Relaxed structures from a DFT study of the ligand transfer O* + SiF4 → O-SiF3* + F*, which hands F to a top In atom (originally bonded to 5 O) on bare bixbyite In2O3(111)

They can include metastable forms and reference structures, such as a clean host or a free molecule. Learned potentials proposed many of the starting structures, and made any amorphous part.

A slab (F4In48O72Si), relaxed in r2SCAN+rVV10 with the first 40 atoms held:
125
Lattice="14.3236 0 0 -7.1618 12.4046 0 0 0 25" pbc="T T F"
O -0.072 6.263 6
O 1.769 9.211 6
O -1.705 9.331 6
O 3.417 6.011 6.369
O -3.668 6.436 6.37
O 0.243 12.359 6.369
O 10.505 0.03 6.508
O 8.788 2.981 6.468
O 1.933 3.287 6.508
O 5.347 3.3 6.468
O 7.343 6.12 6.468
O 9.039 9.083 6.508
In -0.003 8.268 6.784
In 6.966 1.944 6.857
In 9.152 5.06 6.857
In 5.36 5.396 6.857
In -1.804 5.543 6.966
In 3.259 8.071 6.965
In -1.463 11.191 6.966
In 10.611 2.016 7.104
In 3.6 2.203 7.105
In 1.517 5.307 7.093
In 7.267 8.181 7.105
In -3.327 8.433 7.094
In 1.802 11.065 7.093
In 0.326 2.225 7.333
In -5.4 11.005 7.333
In 5.066 11.575 7.333
O 1.904 0.682 7.372
O 12.775 1.308 7.37
O 6.798 10.41 7.373
O 5.116 0.781 7.595
O 11.085 4.04 7.595
O 5.277 7.579 7.595
O -0.346 4.232 7.854
O 3.665 9.989 7.854
O -3.326 10.585 7.854
O 1.596 7.308 8.069
O -1.633 7.364 8.07
O 0.03 10.133 8.069
O 7.206 2.2 8.972
O 5.452 5.047 8.964
O 8.804 5.143 8.959
O 10.511 1.82 9.236
O 3.489 2.389 9.242
O 7.488 8.207 9.233
O 1.93 4.863 9.37
O -3.918 8.292 9.363
O 1.975 11.645 9.368
O 0.31 1.989 9.466
O -5.598 11.141 9.464
O 5.279 11.681 9.465
In 2.05 0.827 9.826
In 5.357 1.29 9.785
In 12.581 1.36 9.832
In 10.526 3.989 9.751
In 5.601 7.13 9.755
In 6.85 10.221 9.83
In -0.003 4.132 9.972
In 7.153 4.139 9.991
In -3.587 10.334 9.968
In 3.578 10.343 9.975
In 1.732 6.908 10.113
In -2.053 7.439 10.116
In 0.304 10.443 10.109
In 8.713 1.145 10.194
In 3.793 4.283 10.197
In 8.97 6.978 10.189
O -0.315 6.277 10.48
O 1.882 8.994 10.476
O -1.574 9.528 10.478
O -1.937 3.4 10.576
O 5.175 9.034 10.585
O -3.249 12.373 10.571
O 6.85 0.054 10.741
O 10.844 5.881 10.71
O 3.794 6.461 10.699
O 5.522 3.121 11.045
O 8.858 3.223 11.006
O 7.109 6.083 10.978
O 1.629 0.902 11.87
O 12.729 0.955 11.876
O 7.129 10.542 11.875
O 0.34 4.035 12.093
O -3.857 10.078 12.078
O 3.472 10.707 12.095
O 9.056 0.758 12.35
O 3.198 4.255 12.357
O 9.203 7.482 12.361
In -0.332 6.04 12.615
O 1.54 6.964 12.57
O -1.916 7.575 12.569
In 2.103 9.094 12.613
In -1.801 9.649 12.613
O 0.353 10.197 12.567
In 10.722 6.068 12.841
In 3.686 6.289 12.829
In -3.828 12.244 12.848
In -1.497 2.958 12.853
In 5.361 9.615 12.857
In -0.002 12.321 12.872
In 11.073 0.195 13.003
In 1.79 2.717 12.986
In 8.62 9.486 12.988
In 9.072 2.886 13.092
In 5.067 3.307 13.136
In 7.356 6.341 13.083
In -7.155 12.401 13.161
O -1.941 4.976 13.43
O 5.512 5.363 13.402
O 3.816 8.261 13.446
O -1.878 11.577 13.398
O 8.965 4.955 13.454
O 3.653 1.838 13.565
O 6.88 2.079 13.561
O 10.963 2.245 13.609
O 6.919 8.326 13.58
O -5.45 11.347 13.939
O 5.401 11.456 13.947
O 0.072 1.997 13.951
F 7.784 0.397 14.961
Si 6.917 1.91 15.248
F 5.907 3.253 15.364
F 8.256 2.642 15.734
F 6.053 1.132 16.322

A slab (F4In48O72Si), relaxed in r2SCAN+rVV10 with the first 40 atoms held:
125
Lattice="14.3236 0 0 -7.1618 12.4046 0 0 0 25" pbc="T T F"
O -0.072 6.263 6
O 1.769 9.211 6
O -1.705 9.331 6
O 3.417 6.011 6.369
O -3.668 6.436 6.37
O 0.243 12.359 6.369
O 10.505 0.03 6.508
O 8.788 2.981 6.468
O 1.933 3.287 6.508
O 5.347 3.3 6.468
O 7.343 6.12 6.468
O 9.039 9.083 6.508
In -0.003 8.268 6.784
In 6.966 1.944 6.857
In 9.152 5.06 6.857
In 5.36 5.396 6.857
In -1.804 5.543 6.966
In 3.259 8.071 6.965
In -1.463 11.191 6.966
In 10.611 2.016 7.104
In 3.6 2.203 7.105
In 1.517 5.307 7.093
In 7.267 8.181 7.105
In -3.327 8.433 7.094
In 1.802 11.065 7.093
In 0.326 2.225 7.333
In -5.4 11.005 7.333
In 5.066 11.575 7.333
O 1.904 0.682 7.372
O 12.775 1.308 7.37
O 6.798 10.41 7.373
O 5.116 0.781 7.595
O 11.085 4.04 7.595
O 5.277 7.579 7.595
O -0.346 4.232 7.854
O 3.665 9.989 7.854
O -3.326 10.585 7.854
O 1.596 7.308 8.069
O -1.633 7.364 8.07
O 0.03 10.133 8.069
O 7.222 2.198 8.964
O 5.462 5.052 8.959
O 8.81 5.141 8.972
O 10.505 1.827 9.242
O 3.467 2.381 9.233
O 7.487 8.193 9.236
O 1.935 4.866 9.363
O -3.915 8.293 9.367
O 1.98 11.645 9.37
O 0.307 1.986 9.464
O -5.598 11.136 9.466
O 5.279 11.68 9.465
In 2.042 0.822 9.83
In 5.343 1.286 9.755
In 12.578 1.362 9.826
In 10.523 3.995 9.785
In 5.601 7.122 9.751
In 6.85 10.216 9.831
In 0.001 4.131 9.968
In 7.158 4.125 9.991
In -3.589 10.332 9.975
In 3.579 10.336 9.972
In 1.741 6.907 10.115
In -2.038 7.446 10.11
In 0.308 10.45 10.113
In 8.713 1.143 10.197
In 3.791 4.279 10.189
In 8.97 6.973 10.194
O -0.307 6.278 10.478
O 1.878 8.992 10.481
O -1.573 9.538 10.476
O -1.933 3.404 10.57
O 5.18 9.027 10.575
O -3.255 12.37 10.585
O 6.826 0.055 10.699
O 10.847 5.905 10.741
O 3.803 6.451 10.71
O 5.496 3.115 10.978
O 8.855 3.222 11.045
O 7.098 6.059 11.006
O 1.624 0.904 11.875
O 12.723 0.96 11.87
O 7.127 10.546 11.876
O 0.358 4.026 12.078
O -3.851 10.058 12.095
O 3.493 10.682 12.093
O 9.134 7.464 12.349
O 9.035 0.643 12.357
O 3.237 4.229 12.361
In -0.299 6.021 12.614
O 1.554 6.959 12.573
O -1.85 7.612 12.567
In 2.091 9.098 12.616
In -1.77 9.679 12.614
O 0.356 10.258 12.571
In 7.029 0.048 12.829
In -1.533 2.968 12.848
In 3.701 6.251 12.841
In -3.513 6.244 12.873
In 5.344 9.629 12.854
In -3.85 12.24 12.856
In 11.07 0.192 12.986
In 1.793 2.722 12.988
In 8.613 9.492 13.003
In 8.921 2.735 13.136
In 5.149 3.199 13.083
In 7.283 6.413 13.091
In -0.005 0.008 13.162
O 6.918 2.092 13.403
O -1.931 4.99 13.397
O 3.819 8.235 13.43
O -1.905 11.579 13.445
O 5.544 5.287 13.454
O 3.648 1.829 13.58
O 10.9 2.245 13.564
O 9.073 4.919 13.564
O 6.893 8.371 13.609
O 0.054 2.012 13.939
O -5.465 11.353 13.947
O 5.392 11.469 13.95
F 10.082 6.545 14.959
Si 9.21 5.033 15.25
F 8.553 3.487 15.368
F 7.912 5.823 15.752
F 10.33 4.671 16.308

A slab (F4In48O72Si), relaxed in r2SCAN+rVV10 with the first 40 atoms held:
125
Lattice="14.3236 0 0 -7.1618 12.4046 0 0 0 25" pbc="T T F"
O -0.072 6.263 6
O 1.769 9.211 6
O -1.705 9.331 6
O 3.417 6.011 6.369
O -3.668 6.436 6.37
O 0.243 12.359 6.369
O 10.505 0.03 6.508
O 8.788 2.981 6.468
O 1.933 3.287 6.508
O 5.347 3.3 6.468
O 7.343 6.12 6.468
O 9.039 9.083 6.508
In -0.003 8.268 6.784
In 6.966 1.944 6.857
In 9.152 5.06 6.857
In 5.36 5.396 6.857
In -1.804 5.543 6.966
In 3.259 8.071 6.965
In -1.463 11.191 6.966
In 10.611 2.016 7.104
In 3.6 2.203 7.105
In 1.517 5.307 7.093
In 7.267 8.181 7.105
In -3.327 8.433 7.094
In 1.802 11.065 7.093
In 0.326 2.225 7.333
In -5.4 11.005 7.333
In 5.066 11.575 7.333
O 1.904 0.682 7.372
O 12.775 1.308 7.37
O 6.798 10.41 7.373
O 5.116 0.781 7.595
O 11.085 4.04 7.595
O 5.277 7.579 7.595
O -0.346 4.232 7.854
O 3.665 9.989 7.854
O -3.326 10.585 7.854
O 1.596 7.308 8.069
O -1.633 7.364 8.07
O 0.03 10.133 8.069
O 7.218 2.192 8.961
O 5.456 5.057 8.957
O 8.799 5.155 8.95
O 10.522 1.81 9.229
O 3.473 2.377 9.236
O 7.486 8.206 9.235
O 1.939 4.862 9.364
O -3.916 8.294 9.372
O 1.964 11.644 9.373
O 0.309 1.982 9.462
O -5.589 11.137 9.471
O 5.278 11.676 9.471
In 10.531 3.983 9.748
In 2.048 0.824 9.816
In 5.354 1.294 9.765
In 12.583 1.357 9.834
In 5.601 7.127 9.758
In 6.851 10.217 9.837
In 0.004 4.125 9.968
In 7.163 4.139 9.971
In -3.578 10.331 9.968
In 3.568 10.335 9.983
In 1.739 6.91 10.118
In -2.051 7.412 10.113
In 0.293 10.463 10.131
In 8.722 1.151 10.185
In 3.792 4.283 10.19
In 8.968 6.977 10.191
O -0.299 6.257 10.463
O 1.869 8.996 10.491
O -1.582 9.524 10.463
O -1.931 3.396 10.576
O 5.175 9.031 10.584
O -3.24 12.374 10.602
O 10.829 5.867 10.702
O 3.801 6.449 10.719
O 6.823 0.082 10.766
O 5.505 3.131 10.971
O 8.874 3.227 10.977
O 7.106 6.075 10.992
O 1.612 0.904 11.859
O 12.733 0.955 11.883
O 7.144 10.526 11.884
O 0.357 4.015 12.085
O -3.798 10.13 12.112
O 3.473 10.683 12.109
O 9.107 0.717 12.319
O 9.222 7.51 12.348
O 3.241 4.22 12.374
O -1.917 7.505 12.467
O 0.299 10.271 12.524
In -0.317 6.011 12.605
O 1.536 6.962 12.571
In 2.058 9.107 12.635
In -1.793 9.56 12.597
In 10.731 6.057 12.837
In -3.881 12.235 12.816
In 7.17 0.14 12.882
In -1.505 2.952 12.862
In 3.702 6.258 12.851
In 5.351 9.597 12.857
In 11.078 0.194 13
In 1.814 2.714 12.98
In 8.635 9.474 13.01
In 9.002 2.904 13.082
In 5.184 3.223 13.073
In 7.359 6.332 13.094
In 7.157 12.396 13.162
O 7.009 2.208 13.403
O -1.926 4.963 13.438
O 3.798 8.243 13.436
O 3.706 1.785 13.517
O 8.986 4.99 13.475
O 5.533 5.3 13.47
O 10.924 2.261 13.594
O 6.918 8.314 13.586
O -1.806 11.584 13.606
O 0.091 1.994 13.949
O -5.457 11.346 13.943
O 5.399 11.449 13.946
F -2.414 9.665 14.81
Si -1.337 10.994 15.13
F -0.103 12.186 15.135
F -0.196 9.887 15.382
F -2.104 11.52 16.393

A slab (F4In48O72Si), relaxed in r2SCAN+rVV10 with the first 40 atoms held:
125
Lattice="14.3236 0 0 -7.1618 12.4046 0 0 0 25" pbc="T T F"
O -0.072 6.263 6
O 1.769 9.211 6
O -1.705 9.331 6
O 3.417 6.011 6.369
O -3.668 6.436 6.37
O 0.243 12.359 6.369
O 10.505 0.03 6.508
O 8.788 2.981 6.468
O 1.933 3.287 6.508
O 5.347 3.3 6.468
O 7.343 6.12 6.468
O 9.039 9.083 6.508
In -0.003 8.268 6.784
In 6.966 1.944 6.857
In 9.152 5.06 6.857
In 5.36 5.396 6.857
In -1.804 5.543 6.966
In 3.259 8.071 6.965
In -1.463 11.191 6.966
In 10.611 2.016 7.104
In 3.6 2.203 7.105
In 1.517 5.307 7.093
In 7.267 8.181 7.105
In -3.327 8.433 7.094
In 1.802 11.065 7.093
In 0.326 2.225 7.333
In -5.4 11.005 7.333
In 5.066 11.575 7.333
O 1.904 0.682 7.372
O 12.775 1.308 7.37
O 6.798 10.41 7.373
O 5.116 0.781 7.595
O 11.085 4.04 7.595
O 5.277 7.579 7.595
O -0.346 4.232 7.854
O 3.665 9.989 7.854
O -3.326 10.585 7.854
O 1.596 7.308 8.069
O -1.633 7.364 8.07
O 0.03 10.133 8.069
O 7.248 2.185 8.94
O 5.458 5.054 8.956
O 8.812 5.159 8.954
O 10.526 1.813 9.232
O 3.494 2.37 9.227
O 7.473 8.206 9.242
O 1.925 4.861 9.351
O -3.925 8.297 9.366
O 1.983 11.643 9.366
O 0.314 1.987 9.483
O -5.598 11.178 9.488
O 5.28 11.68 9.471
In 5.369 1.274 9.736
In 12.583 1.36 9.827
In 10.532 3.993 9.753
In 5.562 7.114 9.796
In 6.852 10.22 9.839
In 2.051 0.871 9.894
In 7.183 4.133 9.946
In -0.01 4.15 9.968
In -3.593 10.332 9.961
In 3.578 10.336 9.977
In 3.802 4.27 10.149
In 1.741 6.902 10.132
In -2.061 7.442 10.117
In 0.31 10.445 10.11
In 8.728 1.141 10.184
In 8.954 6.984 10.194
O -0.335 6.284 10.472
O 1.877 9.005 10.474
O -1.578 9.539 10.48
O -1.94 3.4 10.573
O 5.177 9.032 10.592
O -3.248 12.373 10.591
O 6.837 0.05 10.7
O 10.828 5.889 10.718
O 3.776 6.399 10.791
O 5.603 3.069 10.952
O 8.878 3.213 10.983
O 7.094 6.062 10.985
O 12.747 0.971 11.883
O 7.126 10.574 11.886
O 1.789 1.079 12.001
O 0.301 4.083 12.077
O -3.86 10.068 12.087
O 3.487 10.684 12.105
O 3.366 3.968 12.208
O 9.045 0.693 12.349
O 9.17 7.494 12.357
O 1.49 6.98 12.496
In -0.365 6.061 12.629
O -1.94 7.597 12.584
In 2.093 9.082 12.614
In -1.77 9.67 12.61
O 0.347 10.262 12.601
In 7.067 0.069 12.822
In -1.544 2.983 12.844
In 10.68 6.072 12.847
In -3.866 12.181 12.787
In 5.321 9.587 12.875
In 11.072 0.195 12.984
In 5.283 3.301 13.019
In 3.5 6.098 12.997
In 8.59 9.487 12.987
In 8.959 2.873 13.083
In 7.306 6.346 13.086
In 0.008 0.047 13.179
In 1.743 2.974 13.151
O -1.98 4.99 13.435
O 3.783 8.176 13.421
O -1.919 11.635 13.385
O 6.963 2.128 13.485
O 8.924 4.968 13.465
O 5.486 5.327 13.475
O 10.897 2.254 13.571
O 6.9 8.336 13.597
O -5.458 11.368 13.942
O 5.402 11.467 13.945
O 3.763 1.852 13.992
O 0.045 2.045 13.962
F 2.258 4.818 14.326
Si 3.956 1.834 15.591
F 4.975 2.982 15.961
F 4.535 0.483 16.133
F 2.601 2.116 16.323

A slab (F4In48O72Si), relaxed in r2SCAN+rVV10 with the first 40 atoms held:
125
Lattice="14.3236 0 0 -7.1618 12.4046 0 0 0 25" pbc="T T F"
O -0.072 6.263 6
O 1.769 9.211 6
O -1.705 9.331 6
O 3.417 6.011 6.369
O -3.668 6.436 6.37
O 0.243 12.359 6.369
O 10.505 0.03 6.508
O 8.788 2.981 6.468
O 1.933 3.287 6.508
O 5.347 3.3 6.468
O 7.343 6.12 6.468
O 9.039 9.083 6.508
In -0.003 8.268 6.784
In 6.966 1.944 6.857
In 9.152 5.06 6.857
In 5.36 5.396 6.857
In -1.804 5.543 6.966
In 3.259 8.071 6.965
In -1.463 11.191 6.966
In 10.611 2.016 7.104
In 3.6 2.203 7.105
In 1.517 5.307 7.093
In 7.267 8.181 7.105
In -3.327 8.433 7.094
In 1.802 11.065 7.093
In 0.326 2.225 7.333
In -5.4 11.005 7.333
In 5.066 11.575 7.333
O 1.904 0.682 7.372
O 12.775 1.308 7.37
O 6.798 10.41 7.373
O 5.116 0.781 7.595
O 11.085 4.04 7.595
O 5.277 7.579 7.595
O -0.346 4.232 7.854
O 3.665 9.989 7.854
O -3.326 10.585 7.854
O 1.596 7.308 8.069
O -1.633 7.364 8.07
O 0.03 10.133 8.069
O 7.248 2.186 8.94
O 5.457 5.053 8.957
O 8.812 5.159 8.954
O 10.526 1.813 9.231
O 3.494 2.37 9.227
O 7.474 8.206 9.243
O 1.924 4.862 9.351
O -3.925 8.297 9.367
O 1.983 11.644 9.365
O 0.314 1.987 9.483
O -5.598 11.177 9.488
O 5.28 11.679 9.471
In 5.369 1.274 9.736
In 12.583 1.36 9.827
In 10.532 3.993 9.752
In 5.562 7.114 9.796
In 6.852 10.22 9.839
In 2.052 0.871 9.895
In 7.182 4.132 9.947
In -0.009 4.15 9.968
In -3.593 10.332 9.961
In 3.578 10.336 9.977
In 3.802 4.27 10.15
In 1.741 6.902 10.132
In -2.061 7.442 10.117
In 0.31 10.445 10.109
In 8.728 1.141 10.183
In 8.954 6.984 10.195
O -0.336 6.284 10.471
O 1.877 9.006 10.474
O -1.578 9.54 10.481
O -1.94 3.4 10.573
O 5.176 9.032 10.592
O -3.247 12.372 10.591
O 6.838 0.05 10.699
O 10.828 5.89 10.718
O 3.776 6.399 10.791
O 5.602 3.068 10.953
O 8.878 3.213 10.983
O 7.093 6.062 10.986
O 12.747 0.971 11.882
O 7.125 10.573 11.886
O 1.791 1.079 12.002
O 0.301 4.083 12.078
O -3.859 10.068 12.088
O 3.487 10.684 12.105
O 3.366 3.969 12.208
O 9.046 0.693 12.347
O 9.17 7.494 12.357
O 1.49 6.982 12.494
In -0.365 6.061 12.628
O -1.939 7.598 12.584
In 2.092 9.082 12.614
In -1.77 9.671 12.61
O 0.346 10.262 12.603
In 7.069 0.069 12.82
In -1.545 2.983 12.844
In 10.681 6.072 12.847
In -3.866 12.18 12.788
In 5.321 9.587 12.874
In 11.072 0.195 12.983
In 5.281 3.297 13.021
In 3.5 6.098 12.997
In 8.59 9.487 12.986
In 8.96 2.873 13.083
In 7.306 6.344 13.087
In 0.007 0.047 13.178
In 1.743 2.976 13.154
O -1.98 4.99 13.435
O 3.784 8.176 13.42
O -1.918 11.638 13.387
O 6.965 2.127 13.481
O 8.924 4.968 13.467
O 5.485 5.323 13.481
O 10.897 2.254 13.571
O 6.9 8.335 13.596
O -5.459 11.367 13.941
O 5.402 11.467 13.945
O 3.757 1.865 13.999
O 0.045 2.045 13.961
F 2.255 4.826 14.324
Si 3.912 1.816 15.602
F 5.021 2.855 16.022
F 4.338 0.407 16.137
F 2.568 2.22 16.298

A slab (F4In48O72Si), relaxed in r2SCAN+rVV10 with the first 40 atoms held:
125
Lattice="14.3236 0 0 -7.1618 12.4046 0 0 0 25" pbc="T T F"
O -0.072 6.263 6
O 1.769 9.211 6
O -1.705 9.331 6
O 3.417 6.011 6.369
O -3.668 6.436 6.37
O 0.243 12.359 6.369
O 10.505 0.03 6.508
O 8.788 2.981 6.468
O 1.933 3.287 6.508
O 5.347 3.3 6.468
O 7.343 6.12 6.468
O 9.039 9.083 6.508
In -0.003 8.268 6.784
In 6.966 1.944 6.857
In 9.152 5.06 6.857
In 5.36 5.396 6.857
In -1.804 5.543 6.966
In 3.259 8.071 6.965
In -1.463 11.191 6.966
In 10.611 2.016 7.104
In 3.6 2.203 7.105
In 1.517 5.307 7.093
In 7.267 8.181 7.105
In -3.327 8.433 7.094
In 1.802 11.065 7.093
In 0.326 2.225 7.333
In -5.4 11.005 7.333
In 5.066 11.575 7.333
O 1.904 0.682 7.372
O 12.775 1.308 7.37
O 6.798 10.41 7.373
O 5.116 0.781 7.595
O 11.085 4.04 7.595
O 5.277 7.579 7.595
O -0.346 4.232 7.854
O 3.665 9.989 7.854
O -3.326 10.585 7.854
O 1.596 7.308 8.069
O -1.633 7.364 8.07
O 0.03 10.133 8.069
O 7.248 2.185 8.94
O 5.457 5.053 8.957
O 8.812 5.159 8.954
O 10.526 1.813 9.231
O 3.494 2.37 9.227
O 7.473 8.207 9.242
O 1.925 4.861 9.35
O -3.925 8.297 9.366
O 1.983 11.644 9.366
O 0.313 1.987 9.483
O -5.598 11.178 9.488
O 5.28 11.679 9.471
In 5.369 1.274 9.736
In 12.583 1.36 9.827
In 10.532 3.992 9.752
In 5.562 7.114 9.796
In 6.852 10.22 9.839
In 2.051 0.87 9.894
In 7.183 4.133 9.945
In -0.01 4.15 9.967
In -3.594 10.332 9.962
In 3.578 10.336 9.977
In 3.802 4.27 10.149
In 1.741 6.902 10.131
In -2.061 7.442 10.117
In 0.31 10.445 10.11
In 8.728 1.141 10.184
In 8.954 6.984 10.193
O -0.335 6.284 10.471
O 1.878 9.005 10.474
O -1.578 9.54 10.479
O -1.94 3.399 10.573
O 5.177 9.032 10.592
O -3.248 12.373 10.592
O 6.837 0.051 10.701
O 10.828 5.889 10.717
O 3.776 6.399 10.791
O 5.604 3.069 10.951
O 8.878 3.213 10.983
O 7.094 6.062 10.985
O 12.747 0.971 11.882
O 7.126 10.575 11.886
O 1.788 1.079 12.001
O 0.301 4.083 12.076
O -3.86 10.068 12.087
O 3.487 10.685 12.106
O 3.366 3.967 12.208
O 9.043 0.693 12.351
O 9.17 7.494 12.356
O 1.491 6.98 12.497
In -0.365 6.06 12.628
O -1.939 7.597 12.58
In 2.093 9.082 12.614
In -1.77 9.67 12.608
O 0.347 10.262 12.598
In 7.067 0.069 12.823
In -1.546 2.982 12.842
In 10.679 6.071 12.845
In -3.866 12.182 12.788
In 5.321 9.587 12.874
In 11.072 0.195 12.984
In 5.284 3.303 13.018
In 3.498 6.097 12.997
In 8.591 9.487 12.986
In 8.959 2.873 13.084
In 7.306 6.346 13.086
In 0.008 0.047 13.179
In 1.741 2.974 13.15
O -1.981 4.99 13.434
O 3.783 8.176 13.421
O -1.918 11.634 13.385
O 6.963 2.13 13.487
O 8.924 4.968 13.465
O 5.485 5.329 13.473
O 10.896 2.254 13.57
O 6.901 8.336 13.597
O -5.457 11.367 13.942
O 5.402 11.468 13.945
O 3.765 1.851 13.992
O 0.044 2.046 13.961
F 2.256 4.814 14.327
Si 3.958 1.849 15.591
F 4.914 3.053 15.956
F 4.614 0.536 16.138
F 2.59 2.059 16.323

A slab (F4In48O72Si), relaxed in r2SCAN+rVV10 with the first 40 atoms held:
125
Lattice="14.3236 0 0 -7.1618 12.4046 0 0 0 25" pbc="T T F"
O -0.072 6.263 6
O 1.769 9.211 6
O -1.705 9.331 6
O 3.417 6.011 6.369
O -3.668 6.436 6.37
O 0.243 12.359 6.369
O 10.505 0.03 6.508
O 8.788 2.981 6.468
O 1.933 3.287 6.508
O 5.347 3.3 6.468
O 7.343 6.12 6.468
O 9.039 9.083 6.508
In -0.003 8.268 6.784
In 6.966 1.944 6.857
In 9.152 5.06 6.857
In 5.36 5.396 6.857
In -1.804 5.543 6.966
In 3.259 8.071 6.965
In -1.463 11.191 6.966
In 10.611 2.016 7.104
In 3.6 2.203 7.105
In 1.517 5.307 7.093
In 7.267 8.181 7.105
In -3.327 8.433 7.094
In 1.802 11.065 7.093
In 0.326 2.225 7.333
In -5.4 11.005 7.333
In 5.066 11.575 7.333
O 1.904 0.682 7.372
O 12.775 1.308 7.37
O 6.798 10.41 7.373
O 5.116 0.781 7.595
O 11.085 4.04 7.595
O 5.277 7.579 7.595
O -0.346 4.232 7.854
O 3.665 9.989 7.854
O -3.326 10.585 7.854
O 1.596 7.308 8.069
O -1.633 7.364 8.07
O 0.03 10.133 8.069
O 7.248 2.185 8.94
O 5.458 5.054 8.956
O 8.812 5.159 8.954
O 10.526 1.813 9.232
O 3.494 2.37 9.227
O 7.474 8.206 9.242
O 1.925 4.861 9.35
O -3.925 8.297 9.366
O 1.983 11.643 9.366
O 0.314 1.987 9.483
O -5.598 11.178 9.488
O 5.28 11.679 9.47
In 5.369 1.274 9.736
In 12.583 1.36 9.827
In 10.532 3.992 9.753
In 5.562 7.114 9.796
In 6.852 10.22 9.839
In 2.051 0.871 9.895
In 7.183 4.133 9.945
In -0.01 4.15 9.968
In -3.593 10.332 9.962
In 3.579 10.336 9.977
In 3.803 4.27 10.149
In 1.741 6.902 10.132
In -2.061 7.442 10.117
In 0.31 10.445 10.11
In 8.728 1.141 10.184
In 8.954 6.984 10.194
O -0.335 6.284 10.471
O 1.877 9.005 10.474
O -1.578 9.54 10.479
O -1.94 3.4 10.574
O 5.177 9.032 10.592
O -3.248 12.373 10.592
O 6.837 0.051 10.7
O 10.828 5.889 10.718
O 3.776 6.399 10.792
O 5.603 3.069 10.951
O 8.878 3.213 10.983
O 7.095 6.062 10.985
O 12.747 0.97 11.882
O 7.126 10.574 11.886
O 1.788 1.079 12.002
O 0.301 4.083 12.077
O -3.86 10.068 12.087
O 3.487 10.684 12.105
O 3.366 3.967 12.208
O 9.045 0.693 12.349
O 9.17 7.494 12.358
O 1.491 6.98 12.496
In -0.365 6.061 12.628
O -1.939 7.597 12.582
In 2.093 9.082 12.614
In -1.77 9.67 12.609
O 0.347 10.262 12.6
In 7.068 0.068 12.822
In -1.544 2.983 12.844
In 10.68 6.071 12.847
In -3.866 12.182 12.788
In 5.322 9.587 12.875
In 11.072 0.195 12.984
In 5.284 3.301 13.019
In 3.5 6.098 12.997
In 8.591 9.487 12.987
In 8.959 2.872 13.083
In 7.306 6.346 13.086
In 0.008 0.047 13.178
In 1.743 2.975 13.152
O -1.98 4.99 13.435
O 3.783 8.176 13.421
O -1.919 11.634 13.385
O 6.963 2.128 13.483
O 8.923 4.967 13.464
O 5.485 5.327 13.474
O 10.897 2.254 13.571
O 6.9 8.336 13.597
O -5.458 11.368 13.942
O 5.402 11.467 13.945
O 3.764 1.851 13.991
O 0.045 2.046 13.962
F 2.257 4.816 14.326
Si 3.96 1.837 15.59
F 4.971 2.994 15.955
F 4.55 0.493 16.135
F 2.604 2.112 16.324

A slab (F4In48O72Si), relaxed in r2SCAN+rVV10 with the first 40 atoms held:
125
Lattice="14.3236 0 0 -7.1618 12.4046 0 0 0 25" pbc="T T F"
O -0.072 6.263 6
O 1.769 9.211 6
O -1.705 9.331 6
O 3.417 6.011 6.369
O -3.668 6.436 6.37
O 0.243 12.359 6.369
O 10.505 0.03 6.508
O 8.788 2.981 6.468
O 1.933 3.287 6.508
O 5.347 3.3 6.468
O 7.343 6.12 6.468
O 9.039 9.083 6.508
In -0.003 8.268 6.784
In 6.966 1.944 6.857
In 9.152 5.06 6.857
In 5.36 5.396 6.857
In -1.804 5.543 6.966
In 3.259 8.071 6.965
In -1.463 11.191 6.966
In 10.611 2.016 7.104
In 3.6 2.203 7.105
In 1.517 5.307 7.093
In 7.267 8.181 7.105
In -3.327 8.433 7.094
In 1.802 11.065 7.093
In 0.326 2.225 7.333
In -5.4 11.005 7.333
In 5.066 11.575 7.333
O 1.904 0.682 7.372
O 12.775 1.308 7.37
O 6.798 10.41 7.373
O 5.116 0.781 7.595
O 11.085 4.04 7.595
O 5.277 7.579 7.595
O -0.346 4.232 7.854
O 3.665 9.989 7.854
O -3.326 10.585 7.854
O 1.596 7.308 8.069
O -1.633 7.364 8.07
O 0.03 10.133 8.069
O 7.213 2.205 8.958
O 5.456 5.046 8.957
O 8.816 5.152 8.977
O 10.512 1.83 9.237
O 3.472 2.38 9.236
O 7.488 8.192 9.238
O 1.941 4.864 9.355
O -3.917 8.285 9.375
O 1.978 11.64 9.36
O 0.309 1.982 9.464
O -5.596 11.135 9.466
O 5.279 11.681 9.468
In 2.044 0.82 9.829
In 5.341 1.285 9.754
In 12.578 1.365 9.821
In 10.535 4.018 9.788
In 5.599 7.124 9.751
In 6.854 10.215 9.835
In 0.01 4.13 9.963
In 7.156 4.135 9.984
In -3.59 10.325 9.977
In 3.58 10.335 9.969
In 1.74 6.908 10.111
In -2.047 7.439 10.124
In 0.305 10.451 10.113
In 8.712 1.139 10.158
In 3.793 4.279 10.19
In 8.966 6.972 10.224
O -0.303 6.271 10.462
O 1.876 8.996 10.48
O -1.575 9.548 10.472
O -1.929 3.407 10.563
O 5.18 9.031 10.576
O -3.255 12.366 10.586
O 6.829 0.068 10.702
O 3.8 6.453 10.708
O 10.833 5.909 10.808
O 5.513 3.109 10.992
O 8.859 3.208 11.004
O 7.066 6.058 11.011
O 1.63 0.907 11.876
O 12.714 0.978 11.874
O 7.131 10.561 11.877
O 0.367 4.023 12.07
O -3.847 10.053 12.103
O 3.491 10.689 12.089
O 9.041 0.638 12.328
O 3.237 4.227 12.35
O 9.083 7.455 12.353
O -1.817 7.624 12.525
In -0.302 6.018 12.598
O 1.552 6.959 12.564
In 2.087 9.1 12.613
In -1.763 9.687 12.613
O 0.362 10.273 12.572
In 7.039 0.064 12.829
In -1.526 2.98 12.84
In 3.682 6.255 12.839
In 5.336 9.647 12.849
In -3.847 12.24 12.854
In 11.071 0.195 12.978
In 1.802 2.724 12.984
In -3.503 6.316 12.975
In 8.614 9.489 13.018
In 8.95 2.721 13.054
In 5.16 3.213 13.088
In 7.228 6.452 13.104
In -0.001 0.013 13.16
F 8.846 4.868 13.345
O -1.928 4.985 13.381
O 3.81 8.243 13.427
O -1.894 11.597 13.438
O 6.97 2.129 13.476
O 5.512 5.297 13.479
O 3.667 1.834 13.577
O 10.886 2.258 13.575
O 6.866 8.414 13.622
O 0.058 2.017 13.937
O -5.461 11.361 13.948
O 5.387 11.487 13.953
O -3.977 6.914 14.908
F 7.858 6.259 15.419
Si 9.396 6.197 15.924
F 9.652 4.655 16.137
F 9.364 6.859 17.346
